Relaxed structures: amorphous La60Zr40 oxide

A learned potential made each cell by melting and quenching, and DFT then relaxed it at 0 K.

A cell of the glass, with its volume free (La22O63Zr15), relaxed in r2SCAN+rVV10:
100
Lattice="11.489 0 0 0 11.489 0 0 0 11.489" pbc="T T T"
O 10.727 8.341 0.137
La 8.735 9.631 0.21
O 4.556 0.929 0.435
O 1.691 0.57 0.522
O 8.919 2.689 0.787
O 10.339 5.292 0.91
La 0.85 9.939 0.928
O 6.997 11.063 0.936
O 0.211 2.872 1.061
O 1.744 7.528 1.125
O 4.443 8.667 1.071
O 10.372 11.176 1.21
La 4.658 4.028 2.001
La 4.879 10.773 2.039
O 7.09 5.187 2.078
Zr 10.205 3.686 2.199
La 6.464 7.433 2.165
O 8.615 8.355 2.195
La 10.594 7.281 2.326
O 4.358 6.254 2.486
La 8.265 0.808 2.584
La 1.537 1.607 2.703
O 6.195 2.147 2.692
Zr 3.032 7.762 2.696
O 2.34 9.809 2.71
O 2.417 3.772 2.786
O 3.677 0.798 3.614
O 8.897 2.831 3.566
O 10.163 5.397 3.684
O 11.427 2.895 3.763
O 4.69 8.722 3.824
O 6.472 11.237 3.888
O 5.117 3.91 4.302
La 7.464 4.432 4.309
O 1.916 7.083 4.275
O 10.588 8.665 4.388
Zr 5.328 1.628 4.458
La 1.076 4.805 4.464
O 0.614 0.179 4.558
O 6.971 6.889 4.594
O 9.143 0.055 4.692
La 2.727 10.575 5.076
Zr 10.785 10.364 5.417
Zr 5.414 7.949 5.532
O 7.163 1.843 5.644
La 10.07 2.175 5.629
Zr 7.361 11.034 5.746
La 9.169 7.354 5.754
O 4.231 2.385 6.142
Zr 4.409 4.524 6.131
O 5.32 0.203 6.156
O 2.424 4.813 6.325
O 4.509 6.486 6.536
O 3.708 8.969 6.49
O 6.504 9.285 6.45
O 6.43 4.156 6.581
O 0.852 9.588 6.58
O 9.105 9.652 6.577
O 0.301 3.362 6.72
O 9.236 4.286 6.713
La 2.02 7.291 6.826
O 11.069 6.559 6.998
O 2.623 0.106 7.241
O 10.525 0.323 7.194
Zr 5.976 2.047 7.439
O 7.64 6.772 7.515
La 2.227 2.444 7.737
O 7.382 0.207 7.765
Zr 7.729 4.757 8
La 4.807 10.415 8.034
O 4.385 3.767 8.099
Zr 10.96 4.688 8.085
Zr 9.204 10.82 8.415
Zr 1.325 10.518 8.457
O 7.178 2.941 8.89
O 1.614 8.468 8.944
O 4.91 1.146 9.089
O 1.303 0.934 9.349
O 9.322 5.385 9.276
O 0.808 5.828 9.25
Zr 7.013 7.565 9.324
O 5.295 8.481 9.345
O 8.553 8.968 9.288
La 10.852 7.727 9.425
O 11.004 10.24 9.442
O 6.37 5.543 9.518
O 11.427 3.369 9.586
O 3.02 10.447 9.896
Zr 4.689 4.312 9.983
O 8.805 0.325 10.16
O 2.973 3.016 10.328
Zr 3.101 0.935 10.593
La 3.384 7.975 10.66
La 6.728 1.387 10.86
La 10.866 1.395 10.86
O 3.557 5.636 10.871
La 1.202 4.626 11.182
O 7.453 7.315 11.283
O 5.882 3.571 11.4
La 8.049 4.886 11.432

A cell of the glass, with its volume free (La22O63Zr15), relaxed in r2SCAN+rVV10:
100
Lattice="11.4422 0 0 0 11.4422 0 0 0 11.4422" pbc="T T T"
O 9.984 5.098 0.183
O 1.599 5.309 0.289
O 7.308 10.817 0.286
Zr 3.063 3.91 0.388
O 4.511 5.496 0.511
Zr 9.514 7.09 0.534
O 11.039 8.507 0.651
La 9.713 10.708 0.735
La 2.193 11.394 0.933
La 3.066 7.608 1.196
La 5.999 1.112 1.383
La 6.482 8.677 1.377
O 4.644 3.157 1.558
O 7.513 6.411 1.699
O 7.318 3.552 1.774
Zr 5.784 5.086 2.032
La 11.424 4.589 2.142
O 8.903 8.871 2.344
O 0.16 11.133 2.258
O 10.186 6.484 2.422
O 2.298 3.831 2.486
O 3.635 0.915 2.615
O 4.932 7.017 2.642
O 3.014 9.649 2.607
O 8.944 0.633 2.689
O 5.832 10.58 2.736
O 1.599 6.779 2.832
La 11.396 8.609 3.091
O 10.713 2.752 3.55
Zr 8.464 6.98 3.573
Zr 3.899 2.71 3.653
Zr 10.764 0.684 3.805
O 4.634 4.711 3.767
Zr 4.114 10.797 3.858
O 5.88 2.11 4.03
La 8.197 3.043 4.002
Zr 2.383 5.383 4.046
O 6.977 8.216 4.129
La 7.938 10.373 4.173
O 7.514 5.444 4.524
O 0.475 5.086 4.608
O 10.389 10.254 4.555
O 9.986 7.607 4.725
La 5.399 6.827 5.085
O 3.786 1.178 5.207
O 2.661 3.559 5.164
O 5.879 10.999 5.344
O 0.831 0.748 5.45
O 9.304 1.131 5.447
O 2.937 10.107 5.465
O 3.038 6.431 5.604
La 0.34 3.055 5.943
O 7.24 2.861 6.145
Zr 5.703 1.522 6.163
O 9.647 3.882 6.423
La 10.706 6.354 6.445
O 8.101 9.701 6.513
Zr 2.496 0.305 6.671
La 2.5 8.306 6.904
O 5.009 8.499 6.916
La 10.342 10.383 6.883
Zr 6.238 10.03 7.122
Zr 8.838 2.108 7.29
La 3.243 4.458 7.323
O 5.215 5.669 7.294
O 0.164 8.364 7.309
O 4.811 2.767 7.398
La 7.434 5.055 7.392
O 8.729 6.984 7.408
O 0.88 4.879 7.62
O 4.544 0.034 7.717
O 7.262 0.685 7.74
O 10.643 1.278 7.927
O 2.007 1.911 8.02
O 1.857 10.455 8.124
O 8.283 3.395 8.777
O 2.809 7.535 9.067
Zr 8.376 8.065 9.115
O 6.678 9.651 9.111
O 9.461 9.909 9.199
O 7.139 6.377 9.437
Zr 0.528 1.534 9.519
La 4.325 1.856 9.488
La 4.899 6.339 9.693
La 4.054 9.734 9.709
Zr 7.59 0.056 9.847
O 3.663 4.174 9.784
La 0.26 5.263 9.841
La 0.441 9.058 9.813
O 10.197 7.162 9.86
O 11.059 3.107 10.207
O 6.535 1.718 10.481
O 9.185 1 10.572
O 0.363 11.351 10.667
O 2.242 2.162 11.024
La 8.597 3.234 11
O 4.296 0.089 11.114
O 4.906 8.203 11.173
O 8.17 8.301 11.16
O 2.3 9.372 11.216

A cell of the glass, with its volume free (La22O61Zr14), relaxed in r2SCAN+rVV10:
97
Lattice="11.3597 0 0 0 11.3597 0 0 0 11.3597" pbc="T T T"
La 9.26 0.87 0.009
O 3.288 3.686 0.039
O 5.697 2.384 0.113
La 10.951 4.528 0.447
La 8.982 7.68 0.377
O 6.568 8.049 0.414
La 1.155 11.247 0.372
O 11.277 9.021 0.636
O 4.768 5.419 0.687
O 3.542 7.696 0.786
Zr 6.456 10.056 0.903
O 8.504 10.125 1.071
Zr 7.332 3.571 1.47
O 1.644 5.591 1.507
La 3.842 2.1 1.796
O 10.527 6.537 1.787
Zr 5.475 6.881 1.803
O 5.486 0.115 2.032
O 8.046 1.725 1.992
O 9.192 4.118 2.137
O 10.719 0.32 2.158
La 1.263 7.977 2.17
O 2.457 10.447 2.181
O 6.954 5.712 2.624
O 5.604 8.873 2.688
O 5.758 3.171 2.797
O 1.546 2.383 2.908
O 8.643 8.255 2.942
Zr 9.704 10.01 2.876
Zr 4.229 10.328 3.308
La 9.934 2.3 3.54
O 4.258 6.215 3.513
La 9.254 6.008 3.641
La 1.775 4.519 3.698
O 3.717 0.889 3.934
La 6.569 1.203 3.978
O 0.047 9.384 3.966
O 8.498 10.889 4.143
La 1.403 0.306 4.175
O 10.962 4.395 4.412
O 1.477 6.88 4.366
O 3.03 9.23 4.527
La 5.907 4.704 4.703
O 8.096 2.968 4.836
La 7.208 8.816 4.844
O 5.589 10.618 4.955
Zr 3.48 7.293 5.085
O 9.765 7.563 5.451
O 11.093 1.632 5.556
O 5.525 2.631 5.843
Zr 0.331 8.056 5.769
O 5.133 8.176 5.826
O 7.188 6.232 5.852
O 2.171 4.067 6.013
O 2.262 0.197 6.459
O 4.364 5.829 6.452
La 11.229 3.791 6.662
O 2.348 7.899 6.747
La 3.453 2.229 6.797
La 3.999 10.022 6.867
La 7.574 2.377 7.102
O 0.106 6.393 7.197
O 7.314 8.527 7.23
O 11.279 9.404 7.22
Zr 5.832 6.944 7.472
La 11.282 0.354 7.621
La 9.102 6.861 7.598
O 8.846 0.581 7.795
O 9.149 4.117 7.783
La 2.362 5.868 7.952
O 5.389 0.175 8.248
O 1.255 2.372 8.185
O 4.716 8.338 8.588
O 7.144 6.065 8.709
La 7.719 10.2 8.705
O 6.668 3.296 9.008
O 4.035 2.562 9.105
O 4.163 5.568 9.43
O 9.187 8.528 9.478
La 0.203 8.709 9.518
Zr 8.296 4.487 9.653
O 2.264 9.953 9.786
O 10.883 11.056 9.898
O 1.392 4.676 10.019
O 2.102 7.271 9.985
Zr 5.063 0.856 10.131
Zr 2.031 2.705 10.063
Zr 5.229 4.087 10.315
O 9.733 5.832 10.274
Zr 3.676 8.696 10.284
O 7.027 0.073 10.661
O 9.008 3.115 10.969
O 4.837 10.242 10.959
O 3.144 1.055 11.053
O 0.485 2.183 11.235
O 7.008 4.829 11.219
Zr 2.86 5.755 11.292

A cell of the glass, with its volume free (La22O63Zr15), relaxed in r2SCAN+rVV10:
100
Lattice="11.4589 0 0 0 11.4589 0 0 0 11.4589" pbc="T T T"
La 5.064 0.987 0.006
O 3.807 2.95 0.281
O 10.316 4.807 0.283
O 0.87 2.467 0.458
O 10.458 11.366 0.62
La 3.94 8 0.659
O 5.665 10.02 0.743
La 10.472 8.925 0.759
O 4.922 5.73 0.913
O 1.781 9.34 0.86
Zr 10.525 2.885 0.969
O 2.055 5.048 1.022
O 8.587 7.211 1.319
Zr 7.234 8.732 1.432
O 8.739 1.773 1.479
O 0.084 6.959 1.599
O 2.353 0.399 1.843
O 7.462 4.441 1.952
O 8.503 10.098 2.047
La 2.365 2.773 2.206
O 5.776 1.458 2.304
Zr 9.696 0.226 2.619
Zr 1.758 10.103 2.665
O 11.059 1.674 2.876
Zr 7.382 2.595 2.871
O 11.452 4.303 2.88
La 9.467 5.684 2.862
O 3.677 7.363 2.882
O 11.134 10.095 2.946
O 6.428 8.443 3.216
La 5.482 5.825 3.291
La 1.642 6.081 3.265
La 5.817 10.998 3.679
O 3.548 4.583 3.804
O 8.071 0.775 3.895
O 3.449 10.287 3.925
O 1.414 8.413 3.994
O 8.907 3.415 4.129
O 6.298 3.504 4.42
O 2.201 2.046 4.497
O 7.699 5.961 4.597
O 10.293 7.274 4.585
La 11.288 3.003 4.866
Zr 11.157 9.147 4.954
O 0.856 10.879 5.249
Zr 2.683 0.297 5.26
La 3.398 8.203 5.33
O 4.675 0.869 5.383
La 7.579 8.266 5.505
La 4.284 3.191 5.62
O 9.451 10.013 5.56
Zr 7.773 4.28 5.692
O 1.045 5.623 5.721
O 5.421 7.246 5.739
O 6.517 10.415 5.893
O 9.779 4.581 6.286
La 8.318 0.504 6.352
Zr 10.655 6.405 6.468
O 10.415 1.759 6.622
O 2.306 3.46 6.942
O 6.047 4.64 6.919
O 0.109 8.377 6.889
O 3.186 9.775 6.938
O 2.519 0.835 7.187
O 8.971 7.213 7.172
O 7.8 2.658 7.322
O 3.117 6.796 7.503
La 0.176 0.045 7.571
Zr 1.87 5.229 7.641
La 4.811 11.222 7.69
La 5.463 6.667 7.993
O 4.755 2.278 8.065
O 0.003 5.536 8.297
O 6.939 8.545 8.285
O 9.291 11.144 8.431
La 10.008 3.465 8.55
Zr 2.667 2.254 8.714
Zr 6.425 3.378 8.733
La 9.597 8.801 8.745
La 2.071 8.541 8.951
O 0.757 1.746 9.055
O 8.038 4.647 9.237
O 2.442 4.22 9.419
O 0.442 10.124 9.464
O 4.343 8.893 9.612
O 6.28 11.264 9.606
O 5.296 4.924 9.711
O 3.277 0.655 9.907
Zr 6.323 9.294 10.014
O 11.09 7.568 10.372
O 6.734 2.362 10.458
O 9.885 2.35 10.548
La 8.532 0.534 10.603
O 2.476 6.751 10.573
O 8.361 9.44 10.767
La 1.179 0.287 11.096
Zr 3.627 4.804 11.087
La 7.287 5.425 11.304
O 6.319 7.627 11.265
Zr 0.487 6.022 11.377

A cell of the glass, with its volume free (La22O63Zr15), relaxed in r2SCAN+rVV10:
100
Lattice="11.4682 0 0 0 11.4682 0 0 0 11.4682" pbc="T T T"
O 2.09 10.096 0.016
O 4.548 0.369 0.072
O 7.982 1.486 0.11
La 3.912 2.62 0.454
O 2.357 6.861 0.567
O 9.001 10.025 0.864
O 7.535 4.022 1.241
O 0.091 3.795 1.29
O 6.602 7.467 1.442
O 10.219 0.961 1.504
Zr 1.736 5.054 1.624
O 4.72 4.825 1.667
La 9.617 5.062 1.711
O 4.227 9.551 1.692
O 0.042 6.323 1.835
La 6.818 9.794 1.756
La 4.201 7.101 2.033
O 0.334 8.979 1.993
Zr 7.99 1.976 2.102
Zr 2.067 9.917 2.08
O 2.447 2.997 2.452
O 6.092 2.474 2.811
La 10.135 10.391 2.85
O 7.866 0.203 2.994
La 0.202 2.212 2.965
Zr 6.211 4.635 2.987
O 1.177 11.42 3.053
O 9.323 3.027 3.219
O 2.433 5.778 3.392
O 2.591 8.561 3.53
O 8.094 5.338 3.717
O 5.446 6.471 3.881
La 0.558 7.184 3.989
O 6.67 9.427 4.137
La 4.063 2.321 4.226
O 9.626 8.439 4.52
O 11.008 4.859 4.598
La 4.477 9.29 4.725
O 3.623 0.057 4.948
O 5.467 4.085 4.901
La 7.456 7.248 5.037
O 10.147 11.254 4.998
Zr 9.176 4.069 5.223
La 7.398 0.047 5.308
O 0.406 2.257 5.359
La 1.255 0.022 5.57
O 0.668 9.016 5.647
La 3.902 5.706 5.789
O 5.618 1.431 5.896
O 8.333 2.351 5.934
O 2.784 3.498 5.974
Zr 0.769 4.128 6.2
O 1.406 6.283 6.215
Zr 10.193 9.527 6.158
O 5.438 7.656 6.256
O 8.119 5.306 6.445
O 3.122 9.612 6.817
O 5.74 10.266 6.751
Zr 4.333 0.196 7.016
O 10.372 3.879 7.098
O 8.62 10.439 7.102
Zr 1.725 8.168 7.234
La 6.408 3.465 7.269
O 2.423 0.971 7.408
O 11.388 10.929 7.46
O 9.916 8.091 7.639
La 9.709 1.337 7.692
O 3.438 7.182 7.716
O 4.302 4.471 8.033
Zr 4.984 8.66 8.013
Zr 3.058 2.845 8.198
O 1.379 4.016 8.221
O 4.873 1.737 8.268
La 9.578 5.814 8.635
O 6.955 8.48 8.641
O 7.884 2.417 8.844
Zr 8.846 9.285 8.986
O 4.28 10.52 9.014
O 1.423 8.496 9.13
O 7.315 5.185 9.434
La 1.299 11.215 9.368
O 8.42 11.22 9.537
La 2.703 6.151 9.757
La 6.25 0.636 9.912
O 10.891 1.285 9.853
O 2.358 1.998 9.943
O 0.238 6 9.891
O 4.496 7.934 10.075
O 9.071 7.621 10.248
O 10.654 10.013 10.171
La 0.32 3.48 10.355
O 5.731 2.919 10.633
Zr 7.642 3.558 10.583
La 6.739 7.184 10.668
O 9.562 4.317 10.773
O 6.231 9.778 11.026
Zr 4.177 9.891 11.037
Zr 9.65 0.124 11.15
La 0.051 8.011 11.18
O 2.407 4.333 11.261

A cell of the glass, with its volume free (La22O61Zr14), relaxed in r2SCAN+rVV10:
97
Lattice="11.3373 0 0 0 11.3373 0 0 0 11.3373" pbc="T T T"
O 3.093 9.458 0.111
O 10.164 2.585 0.176
La 9.446 0.199 0.379
O 7.45 3.764 0.761
O 10.22 5.506 1.024
O 1.471 7.268 1.038
Zr 1.252 9.519 1.13
La 5.775 2.001 1.16
O 3.714 3.213 1.225
O 8.017 9.724 1.233
La 9.064 7.644 1.409
La 3.893 7.48 1.5
La 1.351 2.329 1.609
O 5.484 5.617 1.671
O 0.781 0.013 1.975
O 5.46 11.128 2.109
O 11.004 8.789 2.261
O 8.881 1.052 2.668
La 9.014 3.44 2.685
O 2.471 9.078 2.936
O 11.323 3.615 3.052
O 8.341 6.041 3.291
O 6.513 3.551 3.445
Zr 6.435 5.674 3.378
La 0.937 6.955 3.398
O 2.814 1.836 3.465
O 3.141 6.199 3.519
La 6.852 9.736 3.461
La 3.562 11.08 3.543
O 5.554 7.722 3.579
La 3.829 3.848 3.782
La 10.371 10.749 3.753
O 8.911 8.869 3.929
O 5.678 11.14 4.989
Zr 0.014 3.671 5.059
O 5.406 5.612 5.14
O 11.068 5.821 5.065
La 6.99 1.788 5.193
O 9.209 3.333 5.209
Zr 3.997 7.152 5.185
O 1.987 4.161 5.41
O 0.361 1.688 5.452
La 9.173 7.129 5.498
O 1.895 7.599 5.512
O 0.282 10.227 5.631
O 4.742 2.881 5.689
O 9.052 0.028 5.853
O 3.024 11.21 5.926
O 4.133 8.975 6.011
Zr 1.98 9.487 6.265
La 2.673 2.174 6.634
O 7.733 8.532 6.757
Zr 10.82 0.598 6.939
O 8.113 5.59 6.986
Zr 4.905 10.756 6.964
O 7.124 2.939 7.062
O 3.71 6.36 7.092
O 11.076 3.99 7.17
La 5.581 4.774 7.291
La 1.172 5.867 7.269
Zr 8.991 3.762 7.351
O 6.768 0.157 7.468
O 10.529 7.556 7.643
Zr 8.302 10.195 7.555
O 4.27 1.036 8.004
O 1.129 0.976 8.107
O 9.704 1.86 8.091
O 1.892 9.336 8.22
O 10.291 10.309 8.172
O 2.454 3.854 8.63
O 4.768 9.754 8.766
La 8.301 7.116 8.915
O 5.974 6.306 9.009
La 6.457 1.846 9.137
Zr 0.022 8.773 9.128
La 3.861 7.639 9.195
O 8.067 3.912 9.255
La 0.313 2.827 9.414
O 1.375 7.055 9.409
O 7.931 9.451 9.418
O 10.533 5.024 9.636
La 2.85 11.287 9.774
O 5.284 3.734 10.106
Zr 3.244 3.821 10.588
O 10.333 7.763 10.588
O 4.874 0.799 10.732
O 2.078 1.921 10.723
O 0.392 10.182 10.709
O 3.797 5.814 10.841
O 7.524 0.853 10.948
Zr 9.057 4.314 10.964
Zr 5.979 5.559 10.975
Zr 0.409 6.108 11.023
O 7.939 6.193 11.049
La 6.138 10.043 10.981
O 5.578 7.762 11.234
O 1.369 4.369 11.329
